Relaxed crystal structures

Sr2NdOsO6 (C2/m), relaxed in r2SCAN:
{"group": "C2/m", "cell": {"a": 10.078, "b": 5.881, "c": 5.957, "beta": 124.37}, "sites": [["Sr", "4i", 0.2449, 0, 0.7283], ["Nd", "2a", 0, 0, 0], ["Os", "2d", 0, 0.5, 0.5], ["O", "4i", 0.2746, 0, 0.1807], ["O", "8j", 0.0534, 0.2661, 0.3275]]}

Sr2MnGeO6 (Fm-3m), relaxed in r2SCAN:
{"group": "Fm-3m", "cell": {"a": 7.609}, "sites": [["Sr", "8c", 0.25, 0.25, 0.25], ["Mn", "4a", 0, 0, 0], ["Ge", "4b", 0.5, 0.5, 0.5], ["O", "24e", 0.2506, 0, 0]]}

Sr2AlAsO6 (Fm-3m), relaxed in r2SCAN:
{"group": "Fm-3m", "cell": {"a": 7.545}, "sites": [["Sr", "8c", 0.25, 0.25, 0.25], ["Al", "4a", 0, 0, 0], ["As", "4b", 0.5, 0.5, 0.5], ["O", "24e", 0.2551, 0, 0]]}

Sr2AlAsO6 (P63mc), relaxed in r2SCAN:
{"group": "P6_3mc", "cell": {"a": 5.412, "c": 9.013}, "sites": [["Sr", "2a", 0, 0, 0], ["Sr", "2b", "1/3", "2/3", 0.2641], ["Al", "2b", "1/3", "2/3", 0.6264], ["As", "2b", "1/3", "2/3", 0.9028], ["O", "6c", 0.4959, 0.5041, 1.0175], ["O", "6c", 0.1814, 0.8186, 0.774]]}

Sr2TiGeO6 (I41/amd), relaxed in r2SCAN:
{"group": "I4_1/amd", "origin": 1, "cell": {"a": 7.716, "c": 15.421}, "sites": [["Sr", "16g", 0.2474, 0.2474, 0], ["Ge", "8e", 0, 0, 0.1248], ["Ti", "8e", 0, 0, 0.3743], ["O", "4a", 0, 0, 0], ["O", "4b", 0, 0, 0.5], ["O", "8c", 0, 0.25, 0.125], ["O", "8d", 0, 0.25, 0.625], ["O", "8e", 0, 0, 0.247], ["O", "16h", 0, 0.245, 0.8761]]}

Sr2TiSiO6 (I41/amd), relaxed in r2SCAN:
{"group": "I4_1/amd", "origin": 1, "cell": {"a": 7.582, "c": 15.087}, "sites": [["Sr", "16g", 0.2456, 0.2456, 0], ["Si", "8e", 0, 0, 0.1234], ["Ti", "8e", 0, 0, 0.3723], ["O", "4a", 0, 0, 0], ["O", "4b", 0, 0, 0.5], ["O", "8c", 0, 0.25, 0.125], ["O", "8d", 0, 0.25, 0.625], ["O", "8e", 0, 0, 0.2422], ["O", "16h", 0, 0.236, 0.8779]]}

Sr2TiGeO6 (I41/amd), relaxed in r2SCAN:
{"group": "I4_1/amd", "origin": 1, "cell": {"a": 10.906, "c": 15.423}, "sites": [["Sr", "8e", 0, 0, 0.1228], ["Sr", "8e", 0, 0, 0.3749], ["Sr", "16f", 0.2474, 0.25, 0.125], ["Ge", "16h", 0, 0.2493, 0.0003], ["Ti", "16h", 0, 0.2521, 0.4991], ["O", "8c", 0, 0.25, 0.125], ["O", "8d", 0, 0.25, 0.625], ["O", "16g", 0.1246, 0.1246, 0], ["O", "16g", 0.3747, 0.3747, 0], ["O", "16h", 0, 0.2489, 0.8779], ["O", "32i", 0.1223, 0.3719, 0.0005]]}

Sr2HfGeO6 (I4122), relaxed in r2SCAN:
{"group": "I4_122", "cell": {"a": 11.153, "c": 15.94}, "sites": [["Sr", "8c", 0, 0, 0.118], ["Sr", "8c", 0, 0, 0.3728], ["Sr", "8f", 0.2376, 0.25, 0.125], ["Sr", "8f", 0.7587, 0.25, 0.125], ["Ge", "16g", -0.002, 0.2475, 0.001], ["Hf", "16g", 0.0011, 0.2552, 0.4975], ["O", "8f", -0.0018, 0.25, 0.125], ["O", "8f", 0.5011, 0.25, 0.125], ["O", "8d", 0.1351, 0.1351, 0], ["O", "8e", 0.8899, 0.1101, 0], ["O", "8d", 0.353, 0.353, 0], ["O", "8e", 0.606, 0.394, 0], ["O", "16g", -0.0006, 0.2465, 0.8825], ["O", "16g", 0.1018, 0.3804, 0.0027], ["O", "16g", 0.8658, 0.3523, 0.0008]]}
